Relaxed structures from a DFT study of interstitial H in amorphous InGaZnO4

They can include metastable forms and reference structures, such as a clean host or a free molecule. Learned potentials proposed many of the starting structures, and made any amorphous part.

A periodic cell (Ga24HIn24O96Zn24, charge +1), relaxed in HSE06:
169
Lattice="12.9318 0 0 0 12.9318 0 0 0 12.9318" pbc="T T T"
O 10.556 7.825 0.005
O 11.148 1.649 0.097
In 7.78 3.523 0.114
O 4.614 8.68 0.161
Zn 2.726 9.062 0.192
O 0.156 6.306 0.32
H 4.593 0.161 0.404
O 7.942 1.395 0.438
Zn 11.144 6.054 0.389
In 6.386 7.18 0.378
O 1.554 11.97 0.533
O 2.606 1.569 0.623
O 5.093 0.943 0.699
Ga 3.272 5.514 0.73
O 7.767 5.568 0.694
Ga 1.453 3.002 0.86
O 1.083 9.176 1.034
Ga 0.183 10.824 1.021
In 5.573 10.229 1.195
O 4.925 5.887 1.329
In 11.026 3.255 1.522
Ga 0.559 7.53 1.624
Ga 8.644 11.55 1.614
Zn 10.418 8.601 1.748
O 2.304 4.309 1.839
O 6.801 8.681 1.904
Zn 2.488 12.851 1.897
O 0.048 2.627 1.963
O 8.931 3.337 1.962
O 6.823 11.813 1.954
O 10.838 5.317 2.222
O 4.049 11.329 2.346
O 1.981 6.685 2.438
O 9.538 10.168 2.408
In 8.726 5.443 2.525
O 9.597 12.875 2.485
O 12.557 11.046 2.743
In 8.363 1.508 2.757
O 12.175 8.075 2.803
In 5.292 0.047 3.059
Zn 5.331 5.402 3.082
O 9.371 7.42 3.08
O 6.386 1.783 3.209
O 3.132 0.761 3.433
Ga 1.495 4.984 3.385
Zn 10.848 11.669 3.464
In 8.022 8.958 3.553
Ga 12.918 2.335 3.811
O 11.127 2.737 3.811
O 7.125 5.022 3.816
O 2.357 9.096 3.777
Zn 0.352 9.601 3.81
Ga 2.91 7.391 3.889
Zn 3.263 2.607 4.011
In 11.159 6.552 3.957
Ga 3.606 10.458 3.958
O 4.675 6.989 4.056
O 1.487 3.305 4.237
O 4.555 3.948 4.218
O 12.859 5.423 4.342
O 5.223 9.744 4.39
O 0.262 0.723 4.609
In 6.425 3.164 4.803
O 9.482 5.168 4.931
O 2.373 5.867 4.897
O 8.508 2.255 4.958
O 8.195 10.345 5.011
Ga 1.97 0.235 5.083
Ga 10.017 3.341 5.113
O 2.59 11.46 5.086
O 5.413 12.497 5.064
O 7.241 7.595 5.243
O 10.677 11.966 5.349
Ga 5.432 8.203 5.371
Ga 7.654 5.774 5.555
Zn 6.47 10.988 5.639
Zn 4.248 5.556 5.723
O 0.224 9.566 5.705
O 3.058 1.514 5.903
Ga 0.856 5.422 5.984
O 11.29 7.141 5.96
Zn 12.099 12.863 6.218
O 6.182 4.839 6.294
Ga 9.399 11.091 6.386
Zn 8.072 1.218 6.606
O 4.34 7.404 6.611
Zn 1.568 10.672 6.584
In 4.81 0.615 6.7
O 6.274 2.141 6.671
Ga 12.632 8.175 6.706
O 10.522 3.541 6.85
O 7.823 12.204 6.813
O 0.603 3.828 6.852
O 1.013 12.595 6.928
O 6.038 9.469 6.957
In 10.381 5.652 7.093
O 3.446 4.558 7.247
O 0.852 6.749 7.226
In 7.863 8.392 7.219
O 9.607 9.37 7.15
In 2.332 2.79 7.344
O 8.414 6.2 7.289
In 5.333 3.746 7.961
O 11.76 1.053 8.082
In 4.277 8.89 8.071
O 2.531 9.981 8.05
O 10.255 11.63 8.098
In 12.096 3.239 8.285
O 4.143 1.971 8.356
O 12.406 8.694 8.445
O 5.172 12.432 8.395
O 8.558 1.157 8.632
O 11.543 5.3 8.726
Zn 2.882 5.827 8.667
Zn 10.753 9.785 8.709
In 7.191 12.31 8.821
In 0.668 0.173 8.926
Ga 10.243 0.319 8.917
O 1.255 2.306 9.066
Zn 12.814 6.675 9.088
O 7.348 7.812 9.133
Zn 7.807 5.918 9.262
O 3.119 7.56 9.304
O 6.698 4.203 9.501
In 1.275 9.447 9.622
O 0.173 11.243 9.714
Ga 4.46 0.718 9.752
O 4.013 4.456 9.766
Zn 7.575 2.355 9.947
O 5.134 9.38 10.021
O 7.665 10.798 10.068
O 11.289 2.986 10.207
O 1.302 5.407 10.156
O 3.104 12.399 10.269
Ga 6.938 9.119 10.35
O 6.337 0.785 10.453
O 9.296 5.882 10.51
O 10.202 9.308 10.548
In 2.26 3.538 10.619
O 10.263 12.754 10.724
O 0.219 7.888 10.805
Ga 10.107 4.285 10.918
Zn 4.111 10.845 10.93
Ga 5.398 4.642 10.955
O 0.187 0.663 11.065
O 3.574 1.808 11.105
In 4.087 7.801 11.102
Zn 9.307 10.905 11.135
O 2.649 9.564 11.248
Zn 12.027 11.909 11.193
O 8.731 3.072 11.264
O 5.585 6.379 11.432
Zn 9.23 7.637 11.41
Ga 12.174 2.226 11.634
Ga 1.064 6.484 11.652
Zn 11.729 8.901 11.731
In 2.076 0.31 11.87
O 7.528 8.442 11.949
O 0.753 3.182 12.101
O 5.86 3.349 12.208
Zn 9.594 0.775 12.414
O 5.236 11.478 12.419
In 6.733 12.896 12.439
O 3.34 4.068 12.465
O 2.677 6.844 12.479
O 10.861 4.354 12.587
O 11.899 10.652 12.617
Ga 4.273 2.445 12.722
O 8.617 11.817 12.714

A periodic cell (Ga24HIn24O96Zn24, charge +1), relaxed in r2SCAN:
169
Lattice="12.9318 0 0 0 12.9318 0 0 0 12.9318" pbc="T T T"
O 11.168 1.68 0.042
O 10.524 7.865 0.018
In 7.743 3.444 0.15
O 4.601 8.638 0.188
Zn 2.733 9.08 0.221
O 8.026 1.201 0.282
Zn 11.095 6.091 0.383
O 0.124 6.275 0.352
In 6.397 7.178 0.384
O 1.608 11.918 0.494
O 2.535 1.594 0.6
Ga 3.296 5.515 0.711
O 7.76 5.531 0.683
O 5.045 1.03 0.855
Ga 1.396 2.996 0.88
O 1.064 9.164 1.013
Ga 0.203 10.837 1.036
In 5.568 10.227 1.182
O 4.944 5.88 1.338
In 11.01 3.27 1.475
Ga 0.547 7.524 1.628
Ga 8.657 11.528 1.646
O 2.322 4.3 1.789
Zn 10.426 8.62 1.774
Zn 2.656 12.831 1.776
O 8.918 3.27 1.938
O 6.854 8.701 1.882
O 6.838 11.851 1.891
O 0.004 2.654 1.987
O 10.819 5.307 2.213
O 4.064 11.335 2.311
O 2 6.69 2.414
In 8.715 5.429 2.522
O 9.58 10.172 2.509
O 9.661 12.84 2.458
O 12.177 8.078 2.825
O 12.598 11.046 2.77
In 5.309 0.179 2.906
In 8.522 1.488 2.961
Zn 5.345 5.403 3.089
O 9.37 7.413 3.09
O 6.521 1.837 3.224
Ga 1.51 4.996 3.345
O 3.1 0.786 3.379
Zn 10.873 11.604 3.498
In 8.022 8.955 3.59
O 2.395 9.123 3.743
Ga 12.898 2.366 3.838
O 11.086 2.719 3.848
O 7.134 5.035 3.842
Zn 0.4 9.596 3.812
Ga 2.932 7.412 3.865
Ga 3.647 10.502 3.939
Zn 3.275 2.617 3.966
In 11.15 6.545 3.977
O 4.698 7.001 4.054
O 1.5 3.32 4.209
O 4.553 3.958 4.208
O 12.858 5.403 4.305
O 5.263 9.759 4.363
O 0.255 0.741 4.616
In 6.424 3.176 4.834
O 2.374 5.885 4.871
O 5.41 12.545 4.948
Ga 1.996 0.255 4.971
O 8.549 2.27 5.045
O 9.497 5.191 4.97
O 8.191 10.382 5.029
O 2.608 11.477 5.079
Ga 10.049 3.378 5.188
O 7.245 7.615 5.263
Ga 5.431 8.228 5.381
O 10.683 11.981 5.371
Ga 7.651 5.793 5.584
Zn 6.459 11.05 5.593
Zn 4.235 5.569 5.716
O 0.289 9.528 5.71
O 3.057 1.531 5.846
Ga 0.858 5.392 5.953
O 11.371 7.089 6.002
Zn 12.121 12.883 6.221
O 6.152 4.871 6.309
Ga 9.387 11.108 6.405
In 4.802 0.614 6.638
O 4.313 7.424 6.607
Zn 1.581 10.708 6.579
Zn 8.072 1.259 6.679
O 6.264 2.157 6.703
Ga 12.727 8.129 6.717
O 0.541 3.785 6.784
O 7.803 12.239 6.812
O 10.494 3.564 6.936
O 6.027 9.505 6.944
O 1.017 12.601 6.937
O 9.641 9.359 7.127
O 3.376 4.577 7.211
In 10.366 5.686 7.177
In 2.294 2.773 7.304
O 8.387 6.221 7.323
O 0.921 6.67 7.269
In 7.856 8.43 7.258
In 5.28 3.785 7.99
O 11.763 1.036 8.08
In 4.256 8.923 8.065
O 2.516 10.035 8.069
O 10.213 11.616 8.143
O 4.092 1.983 8.329
In 12.112 3.228 8.308
O 5.118 12.422 8.349
O 12.442 8.648 8.45
Zn 2.757 5.901 8.559
O 8.545 1.185 8.675
Zn 10.806 9.766 8.675
O 11.513 5.294 8.832
In 7.139 12.339 8.828
In 0.705 0.132 8.944
Ga 10.233 0.339 8.898
O 1.228 2.332 9.068
Zn 12.785 6.676 9.149
O 7.34 7.819 9.174
Zn 7.715 5.911 9.297
O 3.047 7.599 9.301
O 6.675 4.2 9.532
In 1.271 9.432 9.646
Ga 4.417 0.73 9.71
O 4.004 4.52 9.721
O 0.1 11.214 9.743
Zn 7.469 2.385 9.987
O 5.113 9.38 10.01
O 7.716 10.768 9.962
O 11.262 2.948 10.208
O 1.271 5.413 10.155
O 3.036 12.401 10.188
O 6.269 0.786 10.425
Ga 6.915 9.156 10.359
O 9.232 5.889 10.523
O 10.238 9.283 10.509
In 2.296 3.555 10.593
O 10.221 12.78 10.741
Ga 10.113 4.315 10.878
O 0.193 7.888 10.855
Zn 4.075 10.863 10.89
Zn 9.387 10.966 10.94
Ga 5.29 4.626 11.047
O 0.198 0.678 11.064
O 3.58 1.802 11.114
In 4.064 7.792 11.097
O 8.774 3.006 11.276
O 2.646 9.579 11.272
Zn 12.032 11.952 11.256
O 5.6 6.385 11.434
Zn 9.236 7.669 11.364
Ga 12.239 2.27 11.618
Ga 1.029 6.456 11.679
Zn 11.73 8.94 11.762
In 2.105 0.303 11.866
O 7.552 8.536 11.981
Zn 9.563 1.192 12.051
O 5.912 3.247 12.141
O 0.778 3.275 12.098
O 5.342 11.317 12.291
O 3.519 4.117 12.389
O 10.857 4.398 12.55
O 2.66 6.827 12.472
In 6.458 0.062 12.553
H 8.131 10.15 12.7
O 11.876 10.684 12.658
Ga 4.282 2.392 12.796
O 8.511 11.067 12.759

A periodic cell (Ga24HIn24O96Zn24, charge +1), relaxed in HSE06:
169
Lattice="12.9318 0 0 0 12.9318 0 0 0 12.9318" pbc="T T T"
O 11.154 1.698 0.023
O 10.531 7.862 0.011
O 7.992 1.182 0.246
In 7.722 3.415 0.169
O 4.619 8.636 0.181
Zn 2.741 9.061 0.2
O 0.133 6.326 0.327
Zn 11.121 6.095 0.406
In 6.394 7.163 0.386
O 1.634 11.934 0.479
O 2.511 1.61 0.574
Ga 3.298 5.509 0.703
O 7.733 5.497 0.705
O 4.996 1.008 0.863
Ga 1.378 3.008 0.876
O 1.1 9.181 1.045
Ga 0.24 10.85 1.03
In 5.579 10.21 1.199
O 4.931 5.887 1.345
In 10.993 3.268 1.466
Ga 0.556 7.543 1.628
Ga 8.641 11.529 1.657
Zn 2.753 12.851 1.719
O 2.284 4.326 1.777
Zn 10.421 8.623 1.768
O 8.914 3.244 1.937
O 6.849 8.684 1.894
O 6.831 11.834 1.914
O 12.911 2.655 1.97
O 10.808 5.297 2.226
O 4.083 11.323 2.329
O 1.977 6.698 2.443
In 8.714 5.42 2.52
O 9.568 10.171 2.509
O 9.642 12.846 2.454
O 12.17 8.075 2.811
O 12.6 11.05 2.751
In 5.34 0.157 2.933
In 8.559 1.497 3.023
Zn 5.348 5.409 3.094
O 9.364 7.404 3.08
O 6.552 1.803 3.252
O 3.131 0.796 3.363
Ga 1.491 5.005 3.352
Zn 10.869 11.598 3.472
In 8.028 8.943 3.589
Ga 12.885 2.349 3.814
O 7.142 5.023 3.839
O 2.396 9.115 3.779
Zn 0.402 9.608 3.807
O 11.076 2.702 3.856
Ga 2.925 7.403 3.884
Zn 3.261 2.632 3.971
In 11.147 6.555 3.969
Ga 3.64 10.497 3.952
O 4.688 6.994 4.063
O 1.477 3.315 4.177
O 4.567 3.947 4.202
O 12.851 5.421 4.324
O 5.244 9.751 4.386
O 0.271 0.733 4.59
In 6.424 3.177 4.827
Ga 2.017 0.265 4.909
O 2.375 5.867 4.876
O 9.496 5.195 4.959
O 8.178 10.368 5.018
O 5.404 12.536 4.965
O 8.561 2.281 5.069
O 2.603 11.491 5.077
Ga 10.057 3.395 5.192
O 7.243 7.605 5.263
O 10.66 11.979 5.345
Ga 5.433 8.218 5.383
Ga 7.657 5.786 5.58
Zn 6.451 11.028 5.603
Zn 4.242 5.564 5.725
O 0.264 9.573 5.702
O 3.037 1.524 5.852
Ga 0.859 5.414 5.963
O 11.33 7.146 5.975
Zn 12.122 12.84 6.178
O 6.174 4.849 6.307
Ga 9.377 11.104 6.392
In 4.785 0.615 6.632
O 4.328 7.412 6.608
Zn 1.579 10.727 6.59
Zn 8.047 1.246 6.682
O 6.248 2.147 6.68
Ga 12.696 8.172 6.697
O 0.574 3.812 6.807
O 7.806 12.226 6.821
O 10.518 3.61 6.923
O 6.024 9.482 6.956
O 0.967 12.595 6.961
O 9.6 9.372 7.138
O 3.411 4.554 7.223
In 10.379 5.722 7.155
O 0.89 6.728 7.225
In 2.301 2.772 7.314
O 8.398 6.219 7.314
In 7.844 8.414 7.255
In 5.295 3.756 7.981
O 11.718 1.089 8.102
In 4.258 8.896 8.07
O 2.516 9.992 8.058
O 10.247 11.627 8.111
O 4.094 1.972 8.323
In 12.107 3.278 8.305
O 5.126 12.436 8.33
O 12.445 8.701 8.432
Zn 2.841 5.846 8.623
O 8.519 1.163 8.684
Zn 10.781 9.765 8.67
O 11.554 5.345 8.77
In 7.123 12.323 8.825
In 0.605 0.188 8.924
Ga 10.21 0.331 8.892
O 1.222 2.342 9.061
Zn 12.836 6.709 9.105
O 7.359 7.814 9.173
Zn 7.729 5.9 9.286
O 3.122 7.556 9.302
O 6.666 4.184 9.526
In 1.268 9.484 9.644
Ga 4.417 0.724 9.709
O 4.006 4.473 9.734
O 0.144 11.267 9.772
Zn 7.46 2.37 10.001
O 5.131 9.362 10.008
O 7.706 10.772 9.967
O 11.27 3.016 10.213
O 1.301 5.421 10.157
O 3.115 12.38 10.254
O 6.25 0.775 10.431
Ga 6.928 9.145 10.358
O 9.242 5.879 10.513
O 10.234 9.292 10.511
In 2.282 3.549 10.607
O 10.216 12.772 10.734
O 0.218 7.913 10.824
Ga 10.084 4.311 10.919
Zn 4.112 10.833 10.922
Zn 9.367 10.964 10.96
O 0.192 0.711 11.063
O 3.555 1.811 11.104
Ga 5.289 4.607 11.05
In 4.088 7.786 11.1
O 8.755 3.006 11.295
O 2.66 9.551 11.253
Zn 12.032 11.974 11.268
O 5.592 6.359 11.448
Zn 9.242 7.664 11.364
Ga 12.228 2.299 11.611
Ga 1.048 6.488 11.659
In 2.091 0.302 11.839
Zn 11.73 8.941 11.751
O 7.549 8.508 11.978
Zn 9.552 1.182 12.053
O 0.763 3.299 12.099
O 5.896 3.234 12.159
O 5.379 11.292 12.323
O 3.512 4.112 12.394
O 2.67 6.832 12.474
In 6.414 0.072 12.553
O 10.838 4.407 12.576
O 11.923 10.682 12.649
H 8.148 10.117 12.732
Ga 4.254 2.382 12.788
O 8.53 11.026 12.787

A periodic cell (Ga24HIn24O96Zn24, charge +1), relaxed in r2SCAN:
169
Lattice="12.9318 0 0 0 12.9318 0 0 0 12.9318" pbc="T T T"
O 10.529 7.847 0.007
O 11.108 1.661 0.106
O 4.615 8.605 0.133
In 7.753 3.51 0.176
Zn 2.748 9.036 0.231
O 0.109 6.268 0.337
Zn 11.083 6.072 0.4
In 6.413 7.137 0.368
O 1.675 11.822 0.436
O 7.929 1.399 0.518
O 2.481 1.542 0.594
O 7.824 5.58 0.692
O 4.99 0.907 0.832
Ga 3.291 5.422 0.753
Ga 1.41 3.001 0.869
O 1.074 9.125 0.984
Ga 0.231 10.812 1.012
In 5.618 10.181 1.203
O 4.971 5.786 1.283
In 11.009 3.274 1.535
Ga 0.545 7.496 1.632
Ga 8.688 11.587 1.581
Zn 2.726 12.802 1.708
Zn 10.453 8.628 1.756
O 2.326 4.252 1.887
O 6.857 8.634 1.865
O 6.854 11.81 1.935
O 0.02 2.665 1.999
O 8.935 3.362 2.016
O 10.86 5.336 2.242
O 4.056 11.292 2.287
O 9.564 10.192 2.402
O 1.954 6.652 2.459
O 9.651 12.88 2.498
In 8.736 5.462 2.565
O 12.605 11.049 2.736
In 8.418 1.514 2.826
O 12.184 8.095 2.815
In 5.301 0.129 2.921
Zn 5.341 5.371 3.065
O 9.401 7.446 3.087
O 6.436 1.829 3.239
O 3.11 0.77 3.353
Ga 1.482 4.96 3.414
In 8.046 8.982 3.536
Zn 10.893 11.662 3.458
Ga 12.91 2.322 3.842
O 7.118 5.027 3.837
O 2.369 9.101 3.766
Zn 0.38 9.604 3.81
O 11.119 2.732 3.867
O 4.689 7.021 3.882
Ga 2.908 7.383 3.898
Ga 3.634 10.469 3.92
Zn 3.272 2.609 3.953
In 11.169 6.574 3.994
O 4.543 3.958 4.236
O 5.29 9.755 4.245
O 1.489 3.281 4.283
O 12.855 5.423 4.39
O 0.277 0.689 4.606
In 6.426 3.16 4.841
Ga 2.032 0.236 4.922
O 2.385 5.853 4.91
O 8.53 2.285 5.012
O 9.483 5.204 4.96
O 8.207 10.339 5.035
O 5.402 12.505 4.97
O 2.636 11.457 5.095
Ga 10.036 3.379 5.169
O 7.242 7.593 5.206
Ga 5.434 8.193 5.216
O 10.698 11.953 5.342
Ga 7.646 5.779 5.575
Zn 6.471 11.021 5.557
Zn 4.242 5.492 5.714
O 0.222 9.594 5.703
O 3.081 1.482 5.855
Ga 0.87 5.453 6.024
O 11.301 7.176 6.004
Zn 12.133 12.821 6.218
O 6.177 4.832 6.324
O 4.255 7.398 6.393
Ga 9.405 11.112 6.397
Zn 8.1 1.242 6.622
Zn 1.566 10.708 6.581
In 4.812 0.532 6.685
O 6.264 2.098 6.703
Ga 12.649 8.215 6.733
O 5.961 9.477 6.837
O 7.83 12.233 6.802
O 10.503 3.601 6.914
O 0.605 3.858 6.888
O 1.002 12.573 6.978
O 3.443 4.503 7.247
In 10.356 5.716 7.163
In 7.797 8.436 7.191
O 9.565 9.391 7.203
In 2.308 2.725 7.306
O 8.374 6.255 7.32
O 0.883 6.789 7.272
In 4.226 8.798 7.916
In 5.321 3.675 7.982
O 2.461 9.865 8.023
O 11.766 1.097 8.077
O 10.301 11.668 8.086
O 4.122 1.858 8.345
In 12.098 3.277 8.32
O 5.209 12.312 8.416
O 12.379 8.733 8.475
O 8.579 1.212 8.643
Zn 2.876 5.732 8.694
Zn 10.715 9.822 8.741
O 11.533 5.349 8.798
In 7.266 12.388 8.848
Ga 10.266 0.362 8.919
In 0.638 0.186 8.95
O 1.255 2.31 9.081
Zn 12.814 6.712 9.11
O 7.067 7.82 9.069
H 5.296 10.683 9.173
Zn 7.691 5.964 9.277
O 3.432 7.427 9.26
O 6.7 4.176 9.512
In 1.224 9.49 9.648
O 5.173 9.84 9.692
Ga 4.46 0.655 9.771
O 4.021 4.369 9.779
O 0.159 11.268 9.815
O 7.809 10.75 9.911
Zn 7.54 2.351 10.007
O 1.345 5.409 10.142
O 11.238 3.005 10.214
Ga 6.936 9.19 10.286
O 3.084 12.328 10.253
O 6.327 0.759 10.47
O 9.204 5.909 10.506
O 10.199 9.312 10.577
In 2.268 3.483 10.65
O 10.245 12.789 10.722
O 0.233 7.875 10.83
Ga 10.044 4.31 10.918
Ga 5.398 4.553 10.982
O 0.143 0.708 11.087
O 3.587 1.744 11.126
Zn 4.018 10.844 11.118
In 4.056 7.641 11.167
O 2.719 9.415 11.212
Zn 9.304 10.92 11.175
O 8.725 3.037 11.314
Zn 11.977 11.963 11.268
O 5.632 6.305 11.428
Zn 9.21 7.66 11.417
Ga 12.131 2.278 11.656
Ga 1.022 6.417 11.678
Zn 11.737 8.909 11.747
In 2.05 0.294 11.843
O 7.467 8.463 11.874
O 0.699 3.275 12.115
O 5.873 3.257 12.204
O 5.444 11.24 12.312
Zn 9.519 0.839 12.375
O 3.364 3.982 12.491
O 2.653 6.744 12.509
In 6.564 0.02 12.619
O 10.817 4.379 12.582
O 11.889 10.654 12.649
O 8.602 11.861 12.693
Ga 4.278 2.326 12.809

A periodic cell (Ga24HIn24O96Zn24, charge +1), relaxed in HSE06:
169
Lattice="12.9318 0 0 0 12.9318 0 0 0 12.9318" pbc="T T T"
O 10.528 7.846 0.006
O 11.096 1.679 0.091
O 4.625 8.608 0.118
In 7.738 3.503 0.182
Zn 2.747 9.024 0.203
O 0.116 6.317 0.323
Zn 11.106 6.078 0.418
In 6.407 7.132 0.371
O 1.696 11.839 0.429
O 7.904 1.398 0.519
O 2.468 1.554 0.573
Ga 3.294 5.416 0.741
O 7.796 5.563 0.715
O 4.96 0.895 0.841
Ga 1.399 3.006 0.863
O 1.103 9.142 1.016
Ga 0.262 10.827 1.013
In 5.616 10.175 1.207
O 4.956 5.802 1.291
In 11.003 3.277 1.528
Ga 0.554 7.516 1.641
Ga 8.667 11.588 1.588
Zn 2.812 12.823 1.663
Zn 10.445 8.626 1.758
O 2.285 4.284 1.867
O 6.844 8.633 1.872
O 6.842 11.803 1.945
O 0.004 2.656 1.981
O 8.936 3.354 2.006
O 10.851 5.333 2.252
O 4.072 11.282 2.306
O 9.542 10.19 2.392
O 1.93 6.664 2.497
O 9.627 12.884 2.494
In 8.737 5.455 2.562
O 12.6 11.048 2.724
In 8.419 1.523 2.827
O 12.175 8.093 2.81
In 5.318 0.109 2.952
Zn 5.343 5.374 3.067
O 9.391 7.438 3.086
O 3.141 0.778 3.348
O 6.448 1.801 3.262
Ga 1.465 4.97 3.417
Zn 10.878 11.655 3.435
In 8.045 8.972 3.533
Ga 12.905 2.307 3.818
O 7.127 5.017 3.833
O 2.37 9.092 3.798
Zn 0.38 9.613 3.811
O 11.12 2.725 3.861
O 4.68 7.008 3.898
Ga 2.902 7.375 3.929
Ga 3.626 10.461 3.931
Zn 3.263 2.619 3.967
In 11.167 6.579 3.987
O 4.557 3.948 4.233
O 1.473 3.28 4.252
O 5.273 9.747 4.271
O 12.846 5.43 4.403
O 0.297 0.684 4.589
In 6.431 3.162 4.834
Ga 2.054 0.243 4.882
O 9.483 5.201 4.95
O 2.379 5.834 4.919
O 8.534 2.288 5.011
O 8.195 10.326 5.023
O 5.397 12.497 4.994
O 2.628 11.465 5.092
Ga 10.039 3.381 5.157
O 7.236 7.583 5.209
Ga 5.431 8.182 5.221
O 10.682 11.938 5.322
Ga 7.651 5.772 5.568
Zn 6.462 10.999 5.568
Zn 4.244 5.488 5.719
O 0.212 9.611 5.702
O 3.064 1.474 5.872
Ga 0.864 5.452 6.03
O 11.277 7.202 5.984
Zn 12.142 12.77 6.177
O 6.19 4.821 6.319
O 4.228 7.408 6.378
Ga 9.395 11.107 6.388
Zn 8.085 1.232 6.613
Zn 1.569 10.713 6.59
In 4.807 0.542 6.687
O 6.257 2.098 6.684
Ga 12.631 8.231 6.722
O 7.833 12.224 6.808
O 10.523 3.62 6.89
O 0.629 3.864 6.909
O 5.961 9.445 6.85
O 0.96 12.556 7.003
In 10.365 5.725 7.132
O 0.858 6.81 7.245
In 7.795 8.416 7.184
O 9.534 9.402 7.207
In 2.321 2.726 7.325
O 3.47 4.487 7.258
O 8.387 6.246 7.307
In 4.219 8.786 7.911
In 5.334 3.663 7.974
O 2.457 9.835 8.024
O 11.737 1.134 8.113
O 10.32 11.673 8.066
O 4.138 1.858 8.344
In 12.086 3.301 8.314
O 5.215 12.326 8.406
O 12.38 8.758 8.463
O 8.562 1.191 8.651
O 11.55 5.372 8.747
Zn 2.916 5.708 8.728
Zn 10.698 9.818 8.735
In 7.252 12.384 8.845
In 0.58 0.219 8.941
Ga 10.252 0.35 8.919
O 1.266 2.308 9.083
Zn 12.827 6.729 9.089
O 7.117 7.818 9.07
H 5.311 10.664 9.17
Zn 7.715 5.952 9.269
O 3.537 7.388 9.258
O 6.69 4.166 9.505
In 1.217 9.52 9.647
O 5.192 9.828 9.685
Ga 4.466 0.658 9.777
O 4.018 4.338 9.793
O 0.2 11.304 9.835
O 7.797 10.761 9.912
Zn 7.538 2.341 10.019
O 1.365 5.423 10.149
O 11.251 3.057 10.221
Ga 6.952 9.184 10.277
O 3.136 12.322 10.297
O 6.319 0.751 10.482
O 9.22 5.907 10.505
O 10.194 9.326 10.58
In 2.26 3.482 10.661
O 10.247 12.779 10.722
O 0.242 7.894 10.811
Ga 10.034 4.313 10.947
Ga 5.398 4.54 10.98
O 0.146 0.729 11.09
O 3.572 1.75 11.12
Zn 4.046 10.821 11.122
In 4.071 7.628 11.174
O 2.731 9.394 11.188
Zn 9.29 10.936 11.171
O 8.707 3.056 11.325
Zn 11.987 11.975 11.273
O 5.625 6.284 11.446
Zn 9.211 7.663 11.417
Ga 12.129 2.293 11.65
Ga 1.032 6.446 11.668
Zn 11.729 8.916 11.748
In 2.046 0.293 11.827
O 7.457 8.446 11.866
O 0.693 3.288 12.112
O 5.863 3.254 12.215
O 5.455 11.236 12.338
Zn 9.517 0.817 12.405
O 3.359 3.976 12.495
O 2.658 6.749 12.509
In 6.544 0.022 12.634
O 10.812 4.39 12.602
O 11.93 10.658 12.645
O 8.595 11.87 12.704
Ga 4.265 2.318 12.8
